Relaxed structures from a DFT study of these cases:
- bis(tert-butylimido)bis(dimethylamido)molybdenum adsorbed on a full inhibitor layer of bis(dimethylamino)dimethylsilane (bound by SiMe2(NMe2)2 + H* → SiC4H12N* + C2H7N; 1.8 per nm²) on amorphous Al2O3 with 7.2 OH per nm²
- the reaction O-H* + Mo(NtBu)2(NMe2)2 → O-Mo(NtBu)2(NMe2)* + HNMe2 (Mo(NtBu)2(NMe2)2 = bis(tert-butylimido)bis(dimethylamido)molybdenum) at a full inhibitor layer of bis(dimethylamino)dimethylsilane (bound by SiMe2(NMe2)2 + H* → SiC4H12N* + C2H7N; 1.8 per nm²) on amorphous Al2O3 with 7.2 OH per nm²
- the reaction O-[C4H12NSi]* + Mo(NtBu)2(NMe2)2 → O-Mo(NtBu)2(NMe2)* + [C4H12NSi]NMe2 (Mo(NtBu)2(NMe2)2 = bis(tert-butylimido)bis(dimethylamido)molybdenum) at a full inhibitor layer of bis(dimethylamino)dimethylsilane (bound by SiMe2(NMe2)2 + H* → SiC4H12N* + C2H7N; 1.8 per nm²) on amorphous Al2O3 with 7.2 OH per nm²
- bis(tert-butylimido)bis(dimethylamido)molybdenum adsorbed on a full inhibitor layer of bis(dimethylamino)dimethylsilane (bound by SiMe2(NMe2)2 + H* → SiC4H12N* + C2H7N; 1.8 per nm²), less one molecule per cell, on amorphous Al2O3 with 7.2 OH per nm²
- the reaction O-H* + Mo(NtBu)2(NMe2)2 → O-Mo(NtBu)2(NMe2)* + HNMe2 (Mo(NtBu)2(NMe2)2 = bis(tert-butylimido)bis(dimethylamido)molybdenum) at a full inhibitor layer of bis(dimethylamino)dimethylsilane (bound by SiMe2(NMe2)2 + H* → SiC4H12N* + C2H7N; 1.8 per nm²), less one molecule per cell, on amorphous Al2O3 with 7.2 OH per nm²
- the reaction O-[C4H12NSi]* + Mo(NtBu)2(NMe2)2 → O-Mo(NtBu)2(NMe2)* + [C4H12NSi]NMe2 (Mo(NtBu)2(NMe2)2 = bis(tert-butylimido)bis(dimethylamido)molybdenum) at a full inhibitor layer of bis(dimethylamino)dimethylsilane (bound by SiMe2(NMe2)2 + H* → SiC4H12N* + C2H7N; 1.8 per nm²), less one molecule per cell, on amorphous Al2O3 with 7.2 OH per nm²

They can include metastable forms and reference structures, such as a clean host or a free molecule. Learned potentials proposed many of the starting structures, and made any amorphous part.

A slab (Al36C14H48MoN4O61Si), relaxed in r2SCAN+rVV10 with the first 52 atoms held:
165
Lattice="10.3634 0 0 -0.0736 10.699 0 0 0 30" pbc="T T F"
H 0.559 4.656 6
H 9.607 0.713 6.199
H 5.632 10.403 6.731
O 0.467 5.129 6.829
O 9.748 10.666 6.761
H 9.216 6.821 7.071
O 5.081 10.394 7.52
H 5.85 3.325 7.611
H 1.074 0.032 7.696
O 8.667 6.339 7.703
O 9.895 2.857 7.856
O 7.309 9.059 7.923
O 7.394 1.112 8.008
O 5.21 2.731 8.013
O 2.407 3.369 8.13
Al 9.449 4.684 8.081
Al 1.776 5.05 8.104
O 2.843 6.349 8.106
Al 8.641 10.293 8.097
O 1.708 0.529 8.281
Al 1.059 2.227 8.485
Al 5.694 1.061 8.626
O 7.882 4.029 8.639
O 9.609 8.793 8.656
Al 8.473 2.212 8.85
Al 5.698 9.097 8.78
Al 8.071 7.672 8.858
O 3.776 9.044 9.201
Al 3.864 3.176 9.336
O 0.419 4.942 9.326
O 9.387 0.712 9.424
Al 3.141 7.388 9.432
O 4.031 1.361 9.509
O 6.329 7.542 9.528
Al 2.936 10.63 9.5
O 5.972 10.427 9.972
Al 6.879 4.149 10.114
O 0.801 2.328 10.245
O 5.134 4.168 10.174
Al 10.305 8.272 10.16
O 1.593 7.613 10.329
O 9.011 7.104 10.36
O 7.605 2.534 10.503
O 2.728 4.054 10.619
Al 0.226 0.58 10.739
O 4.096 6.629 10.674
Al 0.954 4.024 10.781
O 1.936 10.629 10.955
O 7.274 5.504 11.122
Al 5.875 6.843 11.183
O 9.971 9.604 11.252
Al 4.009 4.947 11.604
Al 5.958 10.128 11.646
Al 8.88 5.942 11.706
O 10.03 4.545 11.942
Al 8.078 1.82 12.067
Al 1.971 7.267 12.092
O 9.792 1.337 12.204
O 6.382 8.412 12.169
O 4.426 10.53 12.445
O 6.999 0.544 12.55
O 2.456 5.643 12.575
O 5.228 5.97 12.625
O 4.554 3.541 12.733
O 0.236 7.473 12.717
Al 2.589 10.364 12.718
Al 10.051 9.173 12.916
O 2.758 8.497 13.06
O 7.758 3.115 13.243
O 2.313 1.453 13.297
O 8.608 5.986 13.508
O 0.914 10.206 13.52
Al 0.468 1.198 13.677
Al 6.056 3.329 13.736
Al 3.503 2.609 13.807
Al 9.528 4.367 13.797
Al 6.987 8.405 13.86
O 8.698 8.896 14.008
Al 5.208 0.173 14.055
O 0.206 2.902 14.346
Al 2.252 5.345 14.325
Al 5.115 6.096 14.332
Al 9.991 6.957 14.444
O 5.092 1.891 14.477
O 0.522 5.432 14.526
H 1.092 3.272 14.687
O 6.436 9.879 14.718
O 2.648 3.736 14.801
O 3.615 10.113 14.785
O 9.491 0.814 14.868
O 6.021 4.663 14.884
O 3.482 6.568 14.888
O 6.44 7.11 14.901
Al 2.83 8.349 14.953
O 0.99 7.996 15.195
Al 8.086 10.426 15.318
O 8.608 4.141 15.452
Al 7.527 5.636 15.515
Al 9.024 2.369 15.659
H 3.398 10.639 15.671
O 8.912 6.844 15.893
O 7.478 1.383 16.006
H 6.554 1.648 15.963
H 0.871 8.083 16.15
H 1.585 1.719 16.328
H 8.687 7.713 16.304
H 1.147 0.008 16.558
O 2.97 8.539 16.741
O 8.494 9.394 16.682
H 3.672 2.547 16.899
C 1.714 0.846 16.973
N 3.14 0.518 17.071
H 5.933 3.627 17.198
O 9.684 2.585 17.251
H 5.059 5.154 17.3
H 5.844 9.598 17.423
H 4.955 1.487 17.518
C 3.883 1.686 17.54
N 7.176 5.33 17.452
H 8.303 9.701 17.569
C 5.915 4.596 17.696
Si 3.386 9.638 17.839
H 1.275 1.117 17.939
H 6.294 7.194 17.876
Mo 8.862 4.084 18.029
H 1.978 6.654 18.018
H 8.041 7.12 18.187
C 7.107 6.568 18.251
C 5.189 9.621 18.299
H 2.396 4.977 18.399
N 10.142 5.177 18.501
H 3.608 1.961 18.57
H 7.776 0.822 18.838
H 5.772 4.443 18.768
C 2.04 5.92 18.823
H 5.397 8.731 18.896
H 5.453 10.483 18.916
H -0.053 7.718 19.193
H 1.311 9.593 19.224
H 6.913 6.335 19.305
N 8.17 3.34 19.446
C 2.386 9.568 19.408
C 0.681 5.701 19.496
H 9.341 0.967 19.639
H 5.794 2.178 19.641
H 2.778 6.273 19.55
C 8.262 0.972 19.805
C 0.088 7.014 20.016
H 2.606 8.669 19.984
H 2.638 10.431 20.033
H 1.189 3.748 20.279
C 7.821 2.317 20.399
H 7.995 0.151 20.476
H 9.481 6.821 20.477
C 6.301 2.33 20.594
C 0.827 4.71 20.65
H 0.744 7.473 20.758
H 5.974 3.284 21.011
H 10.228 4.554 21.133
H 6.004 1.532 21.278
H 1.535 5.093 21.389
H 9.591 2.482 21.643
C 8.509 2.547 21.746
H 8.253 3.531 22.144
H 8.184 1.789 22.463

A slab (Al36C16H55MoN5O61Si), relaxed in r2SCAN+rVV10 with the first 52 atoms held:
175
Lattice="10.3634 0 0 -0.0736 10.699 0 0 0 30" pbc="T T F"
H 0.559 4.656 6
H 9.607 0.713 6.199
H 5.632 10.403 6.731
O 0.467 5.129 6.829
O 9.748 10.666 6.761
H 9.216 6.821 7.071
O 5.081 10.394 7.52
H 5.85 3.325 7.611
H 1.074 0.032 7.696
O 8.667 6.339 7.703
O 9.895 2.857 7.856
O 7.309 9.059 7.923
O 7.394 1.112 8.008
O 5.21 2.731 8.013
O 2.407 3.369 8.13
Al 9.449 4.684 8.081
Al 1.776 5.05 8.104
O 2.843 6.349 8.106
Al 8.641 10.293 8.097
O 1.708 0.529 8.281
Al 1.059 2.227 8.485
Al 5.694 1.061 8.626
O 7.882 4.029 8.639
O 9.609 8.793 8.656
Al 8.473 2.212 8.85
Al 5.698 9.097 8.78
Al 8.071 7.672 8.858
O 3.776 9.044 9.201
Al 3.864 3.176 9.336
O 0.419 4.942 9.326
O 9.387 0.712 9.424
Al 3.141 7.388 9.432
O 4.031 1.361 9.509
O 6.329 7.542 9.528
Al 2.936 10.63 9.5
O 5.972 10.427 9.972
Al 6.879 4.149 10.114
O 0.801 2.328 10.245
O 5.134 4.168 10.174
Al 10.305 8.272 10.16
O 1.593 7.613 10.329
O 9.011 7.104 10.36
O 7.605 2.534 10.503
O 2.728 4.054 10.619
Al 0.226 0.58 10.739
O 4.096 6.629 10.674
Al 0.954 4.024 10.781
O 1.936 10.629 10.955
O 7.274 5.504 11.122
Al 5.875 6.843 11.183
O 9.971 9.604 11.252
Al 4.009 4.947 11.604
Al 8.884 5.93 11.694
Al 5.921 10.139 11.669
O 10.049 4.547 11.952
Al 8.059 1.8 12.062
Al 1.986 7.291 12.098
O 9.792 1.351 12.205
O 6.347 8.422 12.175
O 7.1 0.44 12.497
O 2.455 5.658 12.543
O 5.227 5.952 12.613
O 4.414 10.504 12.593
O 4.548 3.531 12.732
O 0.262 7.456 12.699
Al 2.533 10.356 12.708
Al 10.048 9.15 12.899
O 2.735 8.519 13.126
O 7.649 3.074 13.196
O 2.297 1.408 13.274
O 8.603 5.937 13.502
O 0.855 10.213 13.562
Al 0.398 1.207 13.708
Al 3.485 2.575 13.75
Al 6.019 3.277 13.779
Al 9.656 4.355 13.802
Al 7.021 8.492 13.841
O 8.771 8.658 13.974
Al 5.122 0.134 14.237
Al 2.248 5.362 14.278
Al 5.118 6.104 14.315
O 0.287 2.912 14.354
O 5.02 1.871 14.501
O 0.531 5.504 14.534
Al 9.954 7.042 14.452
H 1.242 3.26 14.619
O 2.612 3.736 14.693
O 6.465 7.13 14.796
O 6.513 9.96 14.769
O 9.401 0.922 14.936
O 6.041 4.679 14.89
O 3.49 6.525 14.861
Al 7.619 5.63 15.087
Al 2.839 8.265 15.069
O 3.654 9.996 15.076
O 8.639 4.154 15.336
O 0.986 7.997 15.264
H 2.066 1.331 15.63
Al 7.999 10.632 15.56
Al 9.077 2.508 15.845
O 8.834 6.761 15.921
H 3.37 10.311 16.01
O 7.515 1.541 16.246
H 0.907 7.968 16.228
H 8.546 7.617 16.305
H 3.342 2.157 16.515
C 2.427 1.585 16.631
H 0.817 10.152 16.6
O 8.434 9.42 16.734
O 3.043 8.256 16.854
H 6.964 1.723 17.011
H 2.116 4.171 16.957
H 5.276 9.575 16.955
H 1.66 2.196 17.103
H 0.31 5.664 17.126
N 2.648 0.333 17.346
H 5.214 1.715 17.282
O 9.847 2.583 17.392
H 9.012 9.673 17.456
H 5.704 4.524 17.589
H 6.849 5.875 17.56
C 1.253 10.417 17.568
H 10.099 3.457 17.695
H 3.657 4.522 17.728
C 2.58 4.547 17.873
H 0.653 0.443 18.043
C 5.647 9.484 17.973
C 0.69 5.939 18.118
H 6.11 8.501 18.055
C 6.436 5.071 18.181
N 2.131 5.875 18.166
H 1.332 9.529 18.194
H 6.423 10.236 18.157
C 4.96 1.744 18.345
H 0.328 6.94 18.356
H 4.545 2.73 18.54
H 7.253 4.394 18.452
Mo 3.244 7.452 18.574
Si 3.711 0.41 18.729
H 2.307 3.843 18.683
H 0.229 5.245 18.846
H 5.865 1.642 18.95
N 4.541 9.593 18.936
N 4.726 6.577 18.999
C 5.806 5.724 19.424
H 7.324 7.294 19.499
N 2.199 8.012 19.915
H 2.118 1.709 20.028
H 4.39 4.17 19.999
C 6.92 6.507 20.138
C 2.735 0.833 20.251
C 5.103 9.56 20.298
C 5.266 4.674 20.407
H 7.735 5.823 20.388
H 9.936 7.828 20.427
H 5.678 8.648 20.421
H 2.07 0.014 20.523
H 5.771 10.415 20.486
H 6.029 3.928 20.646
H 0.959 5.718 20.714
H 0.177 9.383 21.017
H 4.303 9.561 21.032
H 3.362 1.076 21.111
H 6.558 6.95 21.066
C 1.598 7.743 21.204
C 0.168 8.307 21.206
H 4.961 5.168 21.331
H 2.564 5.819 21.441
C 1.554 6.23 21.469
H 10.043 8.13 22.168
H 2.447 9.472 22.237
C 2.401 8.388 22.342
H 3.417 7.99 22.357
H 1.116 6.028 22.451
H 1.93 8.162 23.303

A slab (Al36C10H37MoN3O61), relaxed in r2SCAN+rVV10 with the first 52 atoms held:
148
Lattice="10.3634 0 0 -0.0736 10.699 0 0 0 30" pbc="T T F"
H 0.559 4.656 6
H 9.607 0.713 6.199
H 5.632 10.403 6.731
O 0.467 5.129 6.829
O 9.748 10.666 6.761
H 9.216 6.821 7.071
O 5.081 10.394 7.52
H 5.85 3.325 7.611
H 1.074 0.032 7.696
O 8.667 6.339 7.703
O 9.895 2.857 7.856
O 7.309 9.059 7.923
O 7.394 1.112 8.008
O 5.21 2.731 8.013
O 2.407 3.369 8.13
Al 9.449 4.684 8.081
Al 1.776 5.05 8.104
O 2.843 6.349 8.106
Al 8.641 10.293 8.097
O 1.708 0.529 8.281
Al 1.059 2.227 8.485
Al 5.694 1.061 8.626
O 7.882 4.029 8.639
O 9.609 8.793 8.656
Al 8.473 2.212 8.85
Al 5.698 9.097 8.78
Al 8.071 7.672 8.858
O 3.776 9.044 9.201
Al 3.864 3.176 9.336
O 0.419 4.942 9.326
O 9.387 0.712 9.424
Al 3.141 7.388 9.432
O 4.031 1.361 9.509
O 6.329 7.542 9.528
Al 2.936 10.63 9.5
O 5.972 10.427 9.972
Al 6.879 4.149 10.114
O 0.801 2.328 10.245
O 5.134 4.168 10.174
Al 10.305 8.272 10.16
O 1.593 7.613 10.329
O 9.011 7.104 10.36
O 7.605 2.534 10.503
O 2.728 4.054 10.619
Al 0.226 0.58 10.739
O 4.096 6.629 10.674
Al 0.954 4.024 10.781
O 1.936 10.629 10.955
O 7.274 5.504 11.122
Al 5.875 6.843 11.183
O 9.971 9.604 11.252
Al 4.009 4.947 11.604
Al 5.889 10.121 11.638
Al 8.89 5.931 11.702
O 10.048 4.54 11.95
Al 8.019 1.819 12.09
Al 1.989 7.262 12.078
O 9.745 1.322 12.217
O 6.375 8.452 12.192
O 4.39 10.543 12.481
O 6.883 0.561 12.578
O 2.472 5.645 12.566
O 5.235 5.973 12.62
O 0.271 7.422 12.666
Al 2.559 10.401 12.692
O 4.514 3.569 12.768
Al 10.093 9.125 12.896
O 2.732 8.535 13.049
O 7.648 3.128 13.185
O 2.303 1.43 13.327
O 8.605 5.919 13.513
O 0.882 10.215 13.545
Al 0.395 1.195 13.724
Al 3.492 2.591 13.834
Al 6.017 3.339 13.779
Al 9.649 4.344 13.808
Al 7.066 8.509 13.875
Al 5.359 0.247 14.023
O 8.817 8.61 13.955
Al 2.26 5.355 14.312
Al 5.13 6.145 14.326
O 0.291 2.905 14.355
Al 9.962 7.027 14.447
O 5.076 1.918 14.495
O 0.536 5.489 14.524
H 1.233 3.249 14.663
O 2.619 3.738 14.805
O 6.492 7.148 14.804
O 6.62 9.996 14.788
O 9.392 0.912 14.935
O 6.047 4.717 14.911
O 3.491 6.572 14.864
Al 2.841 8.339 14.904
O 3.876 10.012 14.857
Al 7.638 5.632 15.114
O 1.002 7.992 15.202
O 8.652 4.136 15.364
Al 8.035 10.652 15.675
H 3.827 10.123 15.822
Al 9.175 2.507 15.877
O 8.864 6.747 15.939
H 0.912 8.004 16.171
H 8.576 7.602 16.329
O 7.613 1.564 16.382
O 3.038 8.609 16.648
O 8.444 9.403 16.809
H 7.011 1.78 17.095
O 10.13 2.45 17.305
H 0.199 5.465 17.432
H 5.631 5.562 17.442
H 0.39 3.141 17.52
H 1.973 5.47 17.518
H 9.109 9.588 17.476
H 6.366 7.165 17.663
C 1.059 5.706 18.069
C 6.152 6.211 18.15
H 7.096 5.738 18.438
N 1.032 7.118 18.433
Mo 2.736 8.108 18.416
H 3.153 1.303 18.451
H 9.3 7.229 18.612
N 4.047 7.062 18.941
H 1.028 5.067 18.965
H 4.64 0.541 19.056
C 10.203 7.452 19.194
H 4.393 4.456 19.306
C 3.697 1.006 19.352
C 5.261 6.439 19.383
N 2.506 9.568 19.363
H 10.212 8.508 19.46
H 0.973 0.949 19.656
H 3.918 1.902 19.937
H 6.241 8.291 19.922
C 4.915 5.091 20.025
H 10.15 6.864 20.122
C 2.863 0.018 20.179
H 5.822 4.577 20.353
C 5.988 7.336 20.388
C 1.525 0.666 20.555
H 6.909 6.862 20.734
H 4.264 5.239 20.888
H 0.844 10.668 21.135
H 1.696 1.561 21.158
H 4.511 9.852 21.167
H 5.348 7.53 21.251
C 3.555 10.303 21.438
H 2.979 9.57 22.005
H 3.819 0.469 22.077
